Relaxed structures from a DFT study of the aqueous oxidation of the Si-Sn bond of Si(OH)3-SnH3 (a cluster model of SiGeSn) by HO2⁻; 3 further explicit waters, multistep oxidation

They can include metastable forms and fragments. Learned potentials proposed many of the starting structures.

The reactants' complex (13 H, 8 O, 1 Si and 1 Sn atoms, charge -1, singlet), relaxed in B3LYP-D4 in a continuum of water:
23
pbc="F F F"
O -0.005 1.044 -0.446
Si -1.287 0.105 -0.616
O -2.7 0.897 -0.993
O -1.144 -0.922 -1.912
Sn -1.657 -1.298 1.529
O 2.014 0.198 -1.885
O 1.636 -1.196 -1.952
O 2.147 -1.899 0.581
O 1.604 0.57 1.608
O -0.163 3.704 -0.57
H 1.247 0.601 -1.357
H -3.066 1.493 -0.323
H -0.209 -1.191 -2.065
H -1.34 -0.428 2.987
H -3.259 -1.919 1.711
H -0.63 -2.686 1.606
H 1.863 -1.529 -1.033
H 1.981 -1.026 1.027
H 1.404 -2.454 0.868
H 0.959 0.798 0.874
H 1.061 0.512 2.408
H -0.12 2.707 -0.548
H -0.336 3.921 -1.497

The products' complex (13 H, 8 O, 1 Si and 1 Sn atoms, charge -1, singlet), relaxed in B3LYP-D4 in a continuum of water:
23
pbc="F F F"
O -1.707 -1.349 2.182
Si -0.824 -0.888 0.845
O -0.846 -2.211 -0.162
O -1.473 0.412 0.198
Sn 1.572 0.392 2.82
O 0.748 -0.679 1.296
O 1.962 0.206 -1.057
O -2.084 0.262 -2.35
O 0.205 2.308 -0.523
O 0.187 -1.316 -2.615
H -1.372 -2.109 2.681
H -0.468 -2.042 -1.056
H -0.46 1.605 -0.227
H 1.67 -0.724 4.106
H 3.077 0.849 2.17
H 0.495 1.685 3.102
H 1.458 1.052 -1.019
H -2.016 1.165 -2.693
H -1.89 0.34 -1.359
H 1.69 -0.221 -0.212
H -0.212 2.746 -1.279
H -0.593 -0.715 -2.675
H 0.879 -0.771 -2.172

An intermediate (13 H, 8 O, 1 Si and 1 Sn atoms, charge -1, singlet), relaxed in B3LYP-D4 in a continuum of water:
23
pbc="F F F"
O 0.032 1.645 0.137
Si -0.572 0.106 0.562
O -1.569 0.589 1.816
O -1.371 -0.123 -0.91
Sn -1.04 -2.514 1.431
O 0.959 -0.638 0.81
O 2.203 0.231 0.528
O 0.265 -0.048 -3.119
O -1.205 3.492 1.68
O 2.681 -0.633 -1.985
H 1.009 1.631 0.151
H -1.61 1.558 1.95
H -1.892 -0.937 -0.981
H -2.713 -3.054 1.509
H -0.328 -3.873 0.583
H -0.533 -2.874 3.068
H -0.36 -0.024 -2.354
H 1.817 -0.439 -2.432
H 0.252 0.849 -3.484
H -0.613 3.79 2.387
H -0.628 2.975 1.065
H 2.438 -0.111 -0.38
H 2.777 -1.596 -2.033
